Relaxed structures: amorphous SiO2/HfO2 with an oxide layer of 50% V and 50% Yb

Each slab has the added oxide between SiO2 below and HfO2 above. Learned potentials melted, quenched and relaxed it. DFT then relaxed only its middle, for up to 12 steps.

A slab (Hf24O112Si24V4Yb4), relaxed in r2SCAN:
168
Lattice="10.5 0 0 0 10.5 0 0 0 29" pbc="T T F"
O 6.88 1.986 5.033
O 9.453 3.037 5.023
O 0.9 5.006 5.126
O 8.8 5.603 5.247
O 7.811 8.13 5.268
O 8.746 0.333 5.406
O 3.539 5.602 5.424
O 6.226 5.941 5.526
Si 8.409 1.913 5.609
Si 9.922 4.499 5.643
O 1.839 7.519 5.637
O 4.389 0.881 5.685
O 4.967 3.49 5.732
Si 2.026 5.938 5.89
Si 7.684 6.596 5.869
O 2.057 10.131 5.937
Si 5.539 1.998 5.956
Si 4.941 5.082 6.043
O 10.185 8.838 5.955
Si 8.664 9.329 6.016
Si 1.22 8.806 6.38
Si 3.386 0.126 6.727
O 8.416 2.32 7.18
O 10.035 4.465 7.272
O 3.985 9.291 7.413
O 5.978 1.661 7.502
O 1.813 5.718 7.491
O 7.998 6.759 7.484
O 8.048 9.364 7.536
O 4.933 5.23 7.646
O 3.024 1.074 7.97
O 1.264 8.725 8.001
O 1.68 3.224 8.069
Si 0.859 4.606 8.186
O 5.887 7.891 8.195
Si 7.259 2.281 8.295
Si 7.469 8.053 8.336
Si 4.512 8.521 8.714
Si 2.771 2.36 8.895
O 10.405 0.132 9.039
O 6.74 3.666 8.961
Si 5.203 4.397 8.99
O 4.13 3.191 9.085
Si 0.779 9.284 9.409
O 7.927 1.402 9.47
O 3.451 7.607 9.563
O 0.504 5.071 9.69
O 7.807 8.042 9.922
Si 9.338 0.863 10.024
O 4.644 9.616 9.963
O 10.333 8.202 10.207
O 5.35 5.263 10.285
O 2.212 2.016 10.386
O 1.975 9.61 10.442
Si 3.392 8.829 10.72
O 10.094 2.035 10.809
Si 8.941 8.592 10.932
O 8.966 10.203 11.071
Si 0.045 5.029 11.255
Yb 6.878 4.524 11.449
O 8.964 4.933 11.416
Si 1.057 2.297 11.479
O 0.949 3.84 11.927
O 0.611 6.298 12.2
O 3.616 8.524 12.245
O 6.165 2.587 12.277
O 8.685 8.257 12.525
O 7.159 10.382 12.74
O 1.248 1.437 12.844
O 6.03 5.805 12.814
V 6.132 1.2 13.256
Si 8.307 9.51 13.511
O 4.631 0.513 13.578
V 0.844 6.513 13.925
O 9.541 10.405 14.118
Yb 3.685 9.02 14.203
O 1.794 7.849 14.265
Si 5.788 5.848 14.351
Hf 0.717 0.982 14.633
O 9.668 6.642 14.618
O 1.565 5.19 14.664
O 6.943 1.623 14.776
O 5.404 7.35 14.916
O 7.264 5.195 14.96
O 7.61 9.241 14.985
O 4.821 4.765 15.075
O 2.309 10.467 15.28
O 9.659 2.155 15.444
Si 8.609 5.913 15.569
O 1.51 2.517 15.794
Yb 3.009 4.094 15.988
Hf 8.318 0.565 16.084
O 4.333 2.325 16.062
Yb 6.273 3.295 16.117
O 4.701 9.626 16.187
O 9.341 4.673 16.326
Hf 6.317 8.456 16.424
V 0.01 3.365 16.595
Hf 3.577 0.684 16.723
O 7.922 6.921 16.654
O 10.087 0.073 17.036
O 7.358 1.836 17.305
O 1.265 4.361 17.498
O 7.355 9.845 17.48
O 6.38 4.552 17.9
O 9.998 2.591 17.99
O 3.734 4.195 17.988
O 0.827 7.574 18.001
O 5.777 7.478 18.082
O 2.224 0.805 18.354
O 4.891 0.837 18.421
Hf 7.521 6.148 18.562
Hf 0.206 0.527 18.804
Hf 6.903 0.63 19.024
O 8.765 4.73 19.148
O 8.994 7.411 19.22
Hf 2.19 4.367 19.333
O 8.841 1.135 19.529
Hf 5.137 4.169 19.486
V 0.183 7.572 19.476
Hf 4.615 7.676 19.718
O 3.658 5.846 19.791
O 3.464 9.239 19.791
Hf 3.631 0.743 19.905
O 0.582 9.382 19.936
O 6.438 2.532 20.049
O 0.769 2.652 20.039
O 3.486 2.818 20.016
Hf 9.26 3.133 19.966
O 6.227 5.944 20.123
O 0.954 5.95 20.072
O 6.223 9.51 20.097
O 4.92 0.701 21.715
O 10.169 0.698 21.712
O 4.919 4.198 21.716
O 10.168 4.194 21.707
O 4.919 7.699 21.715
O 10.167 7.697 21.707
O 2.2 0.697 21.906
O 7.45 0.703 21.91
O 2.199 4.2 21.903
O 7.448 4.201 21.909
O 2.199 7.698 21.907
O 7.448 7.702 21.915
Hf 1.085 2.448 22.188
Hf 6.334 2.451 22.198
Hf 1.086 5.947 22.189
Hf 6.337 5.951 22.2
Hf 1.087 9.448 22.191
Hf 6.337 9.452 22.198
Hf 3.672 0.698 23.298
Hf 8.924 0.7 23.298
Hf 3.67 4.198 23.298
Hf 8.924 4.198 23.296
Hf 3.673 7.697 23.299
Hf 8.926 7.698 23.299
O 4.97 2.448 23.675
O 10.222 2.449 23.668
O 2.527 2.451 23.714
O 7.779 2.452 23.723
O 2.527 5.948 23.72
O 4.971 5.949 23.674
O 7.781 5.949 23.725
O 10.222 5.946 23.664
O 2.528 9.449 23.721
O 4.97 9.448 23.671
O 10.222 9.443 23.667
O 7.78 9.454 23.725

A slab (Hf24O112Si24V4Yb4), relaxed in r2SCAN:
168
Lattice="10.5 0 0 0 10.5 0 0 0 30" pbc="T T F"
O 8.882 0.385 5.051
O 0.942 1.291 5.145
O 3.593 0.827 5.278
O 0.524 9.231 5.274
O 6.196 0.616 5.364
O 0.556 6.672 5.506
Si 10.387 0.167 5.631
O 7.774 2.646 5.844
O 2.601 3.229 5.787
Si 7.65 1.052 5.897
Si 2.325 1.642 5.888
O 9.667 4.363 6.003
O 2.803 8.039 6.01
Si 1.197 8.036 6.127
O 5.389 7.23 6.193
Si 4.857 0.524 6.262
O 7.023 5.058 6.267
Si 8.195 3.984 6.623
O 4.294 5.002 6.598
Si 0.125 5.529 6.572
Si 5.708 5.776 6.855
Si 4.173 8.086 6.871
Si 2.924 4.26 7.002
O 4.696 9.592 6.963
O 10.269 0.291 7.242
O 1.544 5.079 7.232
O 7.701 0.554 7.449
O 2.305 1.253 7.491
O 4.858 1.587 7.52
O 9.619 6.216 7.666
O 0.794 8.129 7.724
O 8.791 8.791 8.146
O 8.339 3.732 8.22
Si 8.999 10.402 8.152
Si 3.509 1.893 8.397
O 3.242 3.494 8.407
O 5.988 5.991 8.443
O 3.883 7.493 8.365
Si 9.894 7.629 8.402
Si 4.87 6.709 9.404
O 9.02 0.202 9.736
Si 8.616 4.254 9.749
O 3.377 1.391 9.946
O 10.321 7.393 9.948
O 3.905 5.568 10.002
O 8.232 5.834 10.113
O 10.083 3.956 10.26
O 5.475 7.6 10.587
O 7.521 3.488 10.788
Si 9.1 6.894 10.981
O 2.541 3.565 11.128
Si 9.099 9.809 11.087
O 8.354 8.346 11.173
Si 2.788 1.953 11.377
Si 3.317 4.992 11.363
O 0.146 9.613 11.523
O 3.368 8.547 11.846
O 2.081 5.857 11.93
Yb 1.427 7.903 11.946
O 1.377 1.506 11.985
Si 4.957 8.333 11.985
Yb 0.509 4.319 12.142
O 9.93 6.332 12.227
O 8.643 0.256 12.318
O 5.84 9.618 12.332
O 4.497 4.745 12.406
O 3.93 1.74 12.524
V 7.626 3.394 12.523
O 9.211 3.121 12.922
O 6.448 2.16 13.176
O 5.265 7.276 13.244
Yb 0.168 0.431 13.258
O 7.141 4.85 13.259
Yb 7.031 0.047 13.663
Si 4.88 2.107 13.749
O 1.085 8.954 13.83
O 1.505 3.801 13.986
Hf 5.335 5.53 13.986
O 4.495 3.423 14.581
O 5.106 0.877 14.811
O 8.917 0.723 14.886
Si 1.517 9.117 15.383
O 6.494 9.21 15.405
Hf 2.629 3.911 15.484
O 3.771 5.84 15.529
O 3.079 9.499 15.528
O 0.709 0.022 15.718
O 6.226 5.38 15.981
Si 9.751 0.555 16.25
O 1.057 7.885 16.322
Hf 4.723 10.139 16.328
O 2.028 2.39 16.573
O 1.338 4.828 16.796
V 7.51 9.027 16.841
V 4.845 5.478 16.947
O 9.081 9.801 17.078
O 9.911 1.808 17.263
O 4.306 3.977 17.259
O 7.543 7.518 17.409
Hf 0.747 6.558 17.73
O 4.251 8.456 17.655
O 4.383 0.982 17.779
O 6.399 9.969 17.793
Hf 0.766 3.132 17.858
O 10.104 4.886 18.56
O 5.086 6.122 18.701
O 2.322 6.685 18.923
O 10.024 7.541 18.911
Si 3.458 1.259 19.052
V 4.534 7.693 19.129
O 2.552 2.637 19.195
O 7.588 1.328 19.291
O 2.51 10.46 19.262
Hf 6.236 0.047 19.741
O 5.886 8.492 19.774
O 0.077 2.793 19.948
O 10.395 10.239 20.274
O 4.535 1.194 20.354
Hf 9.185 1.376 20.395
Hf 9.388 4.786 20.446
Hf 9.489 8.389 20.533
O 3.57 8.166 20.72
Hf 2.197 6.506 20.898
O 8.422 6.54 20.939
O 7.926 9.909 20.862
O 8.209 3.218 20.958
O 3.388 4.788 20.976
Hf 1.807 9.975 21.012
Hf 1.924 3.224 21.05
O 0.815 5.006 21.104
O 0.905 8.081 21.244
O 1.666 1.342 21.567
O 5.686 10.107 22
O 5.671 3.065 22.12
O 5.671 6.554 22.088
O 9.083 1.268 22.489
Hf 4.732 1.343 22.641
Hf 4.704 4.81 22.613
O 9.116 4.801 22.61
Hf 4.718 8.296 22.635
O 9.071 8.395 22.599
O 3.239 9.997 22.637
O 3.256 3.009 22.68
O 3.245 6.649 22.7
Hf 7.623 3.066 22.912
Hf 7.622 6.57 22.912
Hf 7.623 10.067 22.915
O 6.733 1.317 23.537
O 6.734 4.818 23.53
O 6.732 8.317 23.539
O 0.708 3.057 23.569
O 0.707 6.563 23.571
O 0.707 10.061 23.58
Hf 10.145 1.315 24.285
Hf 10.147 4.816 24.272
Hf 10.145 8.316 24.28
O 3.785 1.313 24.458
Hf 2.459 3.062 24.505
O 3.787 4.817 24.457
Hf 2.46 6.564 24.507
O 3.789 8.316 24.468
Hf 2.46 10.061 24.51
O 8.931 3.065 24.631
O 8.929 6.56 24.627
O 8.928 10.061 24.638
O 1.42 4.811 25.345
O 1.419 1.316 25.354
O 1.419 8.31 25.352

A slab (Hf24O112Si24V4Yb4), relaxed in r2SCAN:
168
Lattice="10.5 0 0 0 10.5 0 0 0 30" pbc="T T F"
O 8.595 2.858 5.401
O 0.786 3.398 5.577
O 10.207 0.818 5.665
O 5.875 2.416 5.722
O 2.65 5.409 5.739
O 3.262 2.797 5.876
O 3.583 8.041 5.949
O 1.741 9.798 5.941
Si 10.053 2.413 6.003
O 4.184 0.282 6.161
Si 7.246 3.088 6.302
Si 2.167 3.931 6.28
Si 4.482 1.883 6.406
O 9.866 8.601 6.359
O 5.073 6.066 6.513
Si 3.209 9.513 6.537
Si 0.245 10.005 6.475
O 7.181 4.684 6.585
Si 3.532 6.531 6.553
O 7.477 7.368 6.551
Si 6.567 6.095 7.088
Si 8.673 8.107 7.383
O 10.048 2.59 7.613
O 7.49 2.323 7.711
O 2.063 4.099 7.915
O 4.572 2.184 7.996
O 2.935 6.519 8.074
O 3.147 9.309 8.139
O 0.291 10.341 8.066
O 8.343 9.506 8.178
Si 8.811 2.454 8.633
O 6.499 6.269 8.709
O 8.938 7.068 8.652
Si 2.335 5.307 8.986
Si 9.527 10.202 9.075
O 4.801 0.255 9.633
O 8.997 1.143 9.556
Si 4.642 1.862 9.561
O 8.85 3.721 9.641
Si 7.629 6.899 9.667
Si 3.55 9.719 9.663
O 1.011 5.634 9.822
O 3.554 4.992 10.012
O 3.259 2.257 10.317
O 5.878 2.575 10.337
O 6.732 8.012 10.42
O 9.812 9.256 10.358
O 2.265 10.398 10.409
O 4.121 8.522 10.583
O 8.21 5.971 10.828
Si 8.67 4.466 11.046
Si 2.378 1.278 11.301
Si 0.858 5.772 11.418
Si 5.412 7.965 11.395
Si 3.862 5.222 11.586
O 4.822 6.502 11.832
O 0.337 7.212 11.768
Si 10.015 8.623 11.846
O 1.101 2.024 11.877
Si 6.048 3.063 11.887
O 10.157 4.648 11.855
O 7.553 3.768 11.96
O 4.753 4.016 12.203
O 2.267 5.353 12.177
O 8.585 8.251 12.541
O 3.373 0.902 12.583
O 5.956 8.716 12.732
O 0.363 9.564 12.789
O 6.185 1.911 12.981
Yb 0.446 3.27 13.475
Si 7.387 8.724 13.552
O 9.461 1.822 13.838
O 7.872 10.189 14.083
V 3.062 1.457 14.23
O 2.412 3.048 14.264
Hf 7.571 1.734 14.386
Yb 10.272 10.45 14.479
O 7.284 7.755 14.847
O 1.811 0.53 14.978
O 7.592 3.578 15.037
O 4.351 1.202 15.311
O 10.416 4.118 15.485
O 8.243 1.195 16.369
O 3.952 3.692 16.399
O 9.882 9.586 16.395
Hf 8.654 4.15 16.53
O 4.902 8.137 16.451
O 3.038 6.134 16.601
Hf 6.77 7.457 16.716
Yb 1.516 4.152 16.882
Yb 3.239 0.53 17.085
O 8.116 5.943 17.125
Si 3.496 7.645 17.069
O 2.497 8.944 17.083
O 1.883 2.149 17.317
O 5.665 5.764 17.404
V 8.876 10.472 17.408
V 4.171 4.797 17.555
O 7.674 9.055 17.625
O 7.322 3.442 17.814
O 10.012 0.656 18.512
O 10.418 3.682 18.46
O 4.788 0.911 18.643
O 2.805 4.494 18.665
O 3.573 7.462 18.708
O 0.521 7.46 18.754
O 5.163 3.903 19.012
O 6.36 7.538 19.03
O 2.223 0.241 19.079
O 7.469 0.411 19.12
Hf 1.012 1.892 19.134
Hf 6.938 5.234 19.106
Hf 6.471 2.156 19.16
Hf 1.917 8.751 19.265
V 7.121 9.17 19.553
O 8.641 5.875 19.858
O 7.728 3.495 20.175
O 8.474 8.715 20.35
O 2.813 2.341 20.396
Hf 10.018 7.309 20.412
Hf 3.924 0.634 20.491
Hf 9.644 4.079 20.456
Hf 4.583 7.376 20.474
Hf 3.848 4.118 20.576
O 3.421 9.117 20.627
O 5.808 5.662 20.817
O 3.268 5.943 20.814
O 5.892 9.309 20.811
O 5.46 2.082 20.906
O 0.229 2.423 20.867
O 0.707 8.929 20.881
O 0.417 5.598 20.981
O 4.503 0.458 22.566
O 9.753 0.464 22.56
O 4.499 3.962 22.564
O 9.748 3.964 22.561
O 4.502 7.462 22.567
O 9.751 7.456 22.563
O 1.778 0.457 22.762
O 7.03 0.458 22.753
O 1.776 3.958 22.766
O 7.026 3.958 22.754
O 1.778 7.452 22.765
O 7.028 7.459 22.755
Hf 0.664 2.208 23.047
Hf 5.912 2.208 23.044
Hf 5.912 5.708 23.043
Hf 0.665 9.206 23.047
Hf 5.912 9.209 23.048
Hf 0.662 5.705 23.053
Hf 8.5 0.458 24.143
Hf 8.496 3.958 24.145
Hf 8.497 7.457 24.145
Hf 3.249 0.456 24.151
Hf 3.25 3.956 24.152
Hf 3.25 7.455 24.154
O 4.543 2.207 24.517
O 9.791 2.21 24.516
O 4.546 5.708 24.52
O 9.791 5.707 24.525
O 4.543 9.21 24.523
O 9.791 9.211 24.514
O 2.101 2.206 24.578
O 7.349 2.208 24.571
O 2.103 5.705 24.584
O 7.35 5.708 24.569
O 2.101 9.204 24.576
O 7.351 9.209 24.571

A slab (Hf24O112Si24V4Yb4), relaxed in r2SCAN:
168
Lattice="10.5 0 0 0 10.5 0 0 0 29" pbc="T T F"
O 2.804 2.815 5.109
O 8.186 3.61 5.091
O 4.209 0.537 5.32
O 5.684 2.677 5.257
O 9.304 6.249 5.347
O 0.268 4.088 5.43
O 7.726 0.898 5.475
O 0.856 7.983 5.532
Si 4.201 2.12 5.682
Si 7.235 2.443 5.765
Si 9.264 4.665 5.764
O 3.549 8.567 5.84
O 8.827 8.846 5.773
O 6.186 9.282 5.753
Si 1.425 3.113 6.001
Si 9.853 7.605 6.083
Si 4.667 9.713 6.141
Si 7.643 9.903 6.166
O 0.707 1.694 6.395
Si 2.077 8.446 6.516
O 1.689 9.894 7.12
O 4.124 2.274 7.288
O 8.797 4.752 7.318
O 7.365 2.613 7.387
O 1.978 3.761 7.386
Si 0.971 0.713 7.678
O 2.145 7.383 7.748
O 10.065 7.369 7.71
O 4.688 10.034 7.729
O 7.71 10.076 7.777
Si 2.926 2.761 8.255
Si 7.881 3.848 8.305
O 10.11 0.345 8.44
O 1.993 1.491 8.685
Si 0.854 7.152 8.713
Si 8.639 0.009 9.028
O 6.611 4.487 8.986
Si 4.842 10.07 9.325
O 9.078 3.543 9.398
O 3.583 3.618 9.458
O 7.188 6.881 9.649
O 5.483 0.98 9.763
O 0.217 5.745 9.846
O 8.011 1.224 9.921
O 5.858 8.956 9.87
O 8.576 9.146 9.903
O 1.226 7.835 10.133
O 3.414 9.909 10.063
Si 6.766 5.464 10.277
Si 7.249 8.314 10.363
Si 9.562 4.506 10.605
Si 3.842 4.601 10.733
O 2.725 5.76 10.693
Si 6.655 1.247 10.858
O 5.279 5.372 10.883
O 8.111 5.091 11.139
Si 1.315 6.451 11.064
O 1.346 0.004 11.643
Si 2.959 10.265 11.58
O 6.033 2.518 11.676
O 10.463 3.993 11.777
O 6.936 0.163 11.998
O 3.688 3.685 12.05
O 7.36 8.158 11.97
O 3.792 1.056 12.106
Si 4.599 2.408 12.515
O 3.295 8.968 12.524
O 0.941 6.438 12.576
O 9.376 9.728 12.567
Si 7.774 9.518 12.807
Si 0.325 10.338 12.906
O 0.068 1.329 13.504
Yb 0.767 4.573 13.728
O 1.078 9.414 14.009
O 4.849 2.518 14.101
V 2.747 8.823 14.22
O 7.32 9.497 14.31
O 2.135 3.152 14.467
V 9.889 1.915 15.021
O 9.787 3.605 14.971
O 2.984 7.232 14.986
O 3.586 9.894 15.048
O 8.248 1.446 15.208
V 3.563 2.884 15.356
O 6.895 4.545 15.691
O 1.022 5.525 15.677
O 3.997 4.231 16.274
Hf 7.095 9.769 16.277
O 6.045 1.089 16.419
O 0.099 1.295 16.416
Hf 7.18 2.806 16.388
Yb 7.059 6.533 16.392
V 1.919 6.77 16.362
O 8.517 8.174 16.393
O 5.798 8.28 16.379
O 3.45 1.623 16.454
O 0.975 8.139 16.536
O 3.046 6.527 17.77
O 8.513 10.275 17.835
O 8.587 2.963 17.863
Hf 9.744 8.18 17.939
O 8.463 6.141 17.999
Hf 4.737 1.135 18.07
O 6.026 2.988 18.109
O 5.876 6.332 18.219
O 0.45 6.353 18.221
O 6.036 9.934 18.273
Hf 10.013 1.177 18.41
O 0.591 3.024 18.373
Yb 4.491 4.603 18.404
Yb 4.656 8.243 18.374
O 0.448 9.867 18.397
O 3.417 10.201 18.547
Hf 9.783 4.649 18.569
O 3.546 2.552 18.892
O 8.376 8.202 19.485
Hf 7.213 6.407 19.737
Hf 1.853 6.492 19.715
Hf 7.369 9.976 19.733
O 8.485 1.253 19.85
Hf 7.199 2.905 19.792
O 2.956 4.83 19.835
Hf 1.898 9.73 19.788
Hf 1.943 3.072 19.853
O 8.352 4.601 19.949
O 3.055 8.06 19.855
O 0.971 1.166 20.124
O 5.904 1.214 20.101
O 5.89 4.626 20.175
O 0.517 4.72 20.201
O 0.59 8.132 20.183
O 5.978 8.139 20.173
O 4.155 2.913 21.772
O 9.406 2.921 21.775
O 4.161 6.419 21.771
O 9.409 6.418 21.776
O 4.159 9.925 21.775
O 9.41 9.918 21.776
O 1.434 2.919 21.971
O 6.684 2.917 21.969
O 1.437 6.417 21.965
O 6.687 6.419 21.972
O 1.436 9.918 21.973
O 6.689 9.919 21.966
Hf 0.322 1.168 22.259
Hf 5.569 1.167 22.259
Hf 0.32 4.668 22.259
Hf 5.573 4.668 22.255
Hf 0.322 8.167 22.26
Hf 5.574 8.169 22.257
Hf 2.908 2.917 23.358
Hf 8.155 2.917 23.359
Hf 2.908 6.416 23.354
Hf 8.159 6.417 23.362
Hf 2.908 9.918 23.361
Hf 8.157 9.918 23.359
O 4.201 1.169 23.735
O 9.449 1.17 23.73
O 4.202 4.667 23.725
O 9.452 4.67 23.734
O 4.202 8.17 23.727
O 9.453 8.168 23.732
O 1.759 1.169 23.787
O 7.008 1.167 23.785
O 1.761 4.67 23.784
O 7.01 4.668 23.784
O 1.761 8.165 23.785
O 7.011 8.171 23.787

A slab (Hf24O112Si24V4Yb4), relaxed in r2SCAN:
168
Lattice="10.5 0 0 0 10.5 0 0 0 30" pbc="T T F"
O 7.322 1.73 5.468
O 6.641 9.567 5.548
O 9.236 10.458 5.577
O 7.495 7.1 5.734
O 0.609 8.67 5.693
O 7.77 4.581 5.786
O 1.306 0.767 5.936
Si 7.697 0.242 6.02
O 10.034 6.24 5.999
O 4.83 7.526 6.136
O 2.22 6.694 6.193
Si 0.179 10.134 6.231
Si 6.352 8.117 6.28
O 3.028 2.708 6.407
Si 7.357 3.101 6.375
Si 8.454 5.959 6.376
O 4.219 4.967 6.496
Si 0.727 7.261 6.494
Si 3.73 6.478 6.76
O 5.844 3.1 6.992
Si 1.938 1.7 7.109
Si 4.263 3.494 7.163
O 8.655 2.882 7.303
O 7.672 0.173 7.654
O 0.671 2.4 7.909
O 6.643 8.289 7.863
O 0.143 10.117 7.862
O 8.443 6.073 8.009
O 0.541 7.594 8.094
O 2.887 0.908 8.195
O 3.634 6.554 8.358
Si 9.725 2.888 8.491
Si 7.491 9.409 8.663
O 3.903 3.24 8.755
Si 0.024 8.908 8.942
O 10.012 4.357 9.125
O 8.909 8.894 9.251
Si 8.98 5.541 9.424
Si 3.45 1.861 9.451
O 9.171 1.999 9.79
O 6.456 9.677 9.857
Si 3.827 6.569 9.981
O 4.771 1.228 10.115
O 7.659 5.033 10.223
O 0.917 9.155 10.2
O 9.765 6.581 10.389
O 2.336 2.521 10.494
O 2.853 5.361 10.529
O 5.381 6.325 10.48
O 3.417 8.007 10.628
Si 5.828 0.244 10.873
Si 8.829 1.456 11.311
Si 2.637 3.937 11.296
Si 6.722 5.853 11.263
O 7.217 0.974 11.398
O 9.996 0.3 11.646
Si 0.526 9.539 11.718
O 4.075 3.576 11.936
Si 9.38 6.933 11.938
O 7.731 6.98 11.942
O 4.812 9.966 11.899
Si 3.549 8.897 12.012
O 10.136 8.308 12.329
O 2.06 9.639 12.321
O 1.528 4.181 12.467
O 6.315 4.873 12.478
O 8.983 2.443 12.576
O 9.925 5.74 12.901
Si 5.065 4.064 13.079
O 3.916 7.914 13.213
Si 0.694 5.008 13.595
O 5.685 2.613 13.666
O 4.374 4.802 14.287
Yb 9.437 1.978 14.503
O 1.569 6.069 14.468
O 9.9 10.44 14.597
O 0.094 3.876 14.692
Yb 3.617 6.695 14.769
O 9.781 7.652 15.069
V 6.194 2.517 15.293
O 7.448 1.33 15.4
V 9.521 9.17 15.671
O 6.888 4.023 15.861
O 2.756 8.023 16.238
O 5.134 1.798 16.388
Yb 0.897 6.971 16.516
V 0.14 4.027 16.634
O 8.039 9.255 16.644
O 1.665 4.701 16.697
O 4.87 5.851 16.677
O 9.862 2.394 16.752
O 9.648 5.404 16.843
O 5.057 9.353 16.887
Hf 6.46 0.104 16.99
O 0.149 9.104 17.001
V 6.239 5.063 17.2
O 7.239 6.248 17.877
Hf 3.449 8.751 17.973
O 2.122 6.999 18.38
O 2.879 0.249 18.528
O 8.033 0.477 18.468
O 5.485 4.087 18.489
O 5.565 0.712 18.7
O 8.005 3.75 18.682
O 0.064 3.875 18.679
O 10.009 7.299 18.727
Hf 9.363 9.287 18.717
O 2.861 3.582 18.782
O 0.032 0.443 18.851
Yb 3.712 5.559 18.907
O 4.76 7.485 18.851
Hf 9.254 2.124 18.99
Hf 9.088 5.479 18.987
Hf 3.866 1.911 19.089
O 7.636 8.856 19.762
O 2.386 8.853 20.064
Hf 1.464 0.119 20.215
Hf 1.137 7.227 20.166
Hf 6.217 7.374 20.204
Hf 6.689 0.229 20.252
Hf 1.4 3.736 20.267
Hf 6.616 3.836 20.265
O 7.62 5.712 20.337
O 2.456 1.88 20.528
O 7.719 2.033 20.454
O 2.307 5.553 20.491
O 5.139 2.252 20.649
O 10.376 9.093 20.597
O 10.387 2.251 20.676
O 5.14 5.539 20.655
O 10.312 5.527 20.65
O 5.348 9.186 20.762
O 1.072 0.347 22.326
O 6.321 0.347 22.315
O 1.07 3.845 22.322
O 6.319 3.85 22.315
O 6.32 7.346 22.313
O 1.072 7.351 22.321
O 9.046 0.348 22.515
O 3.793 0.35 22.508
O 3.789 3.848 22.507
O 9.044 3.849 22.515
O 3.794 7.348 22.515
O 9.042 7.351 22.51
Hf 4.909 2.1 22.794
Hf 10.161 2.099 22.807
Hf 4.907 5.597 22.797
Hf 10.157 5.601 22.8
Hf 4.91 9.1 22.795
Hf 10.162 9.098 22.806
Hf 2.328 0.347 23.906
Hf 7.573 0.346 23.901
Hf 2.323 3.846 23.905
Hf 7.57 3.848 23.901
Hf 2.323 7.348 23.905
Hf 7.57 7.347 23.9
O 1.029 2.099 24.283
O 3.473 2.098 24.324
O 6.277 2.101 24.268
O 8.718 2.098 24.328
O 1.025 5.602 24.273
O 3.468 5.594 24.325
O 6.273 5.599 24.272
O 8.716 5.601 24.324
O 1.031 9.097 24.28
O 3.474 9.101 24.324
O 6.277 9.099 24.269
O 8.719 9.096 24.328
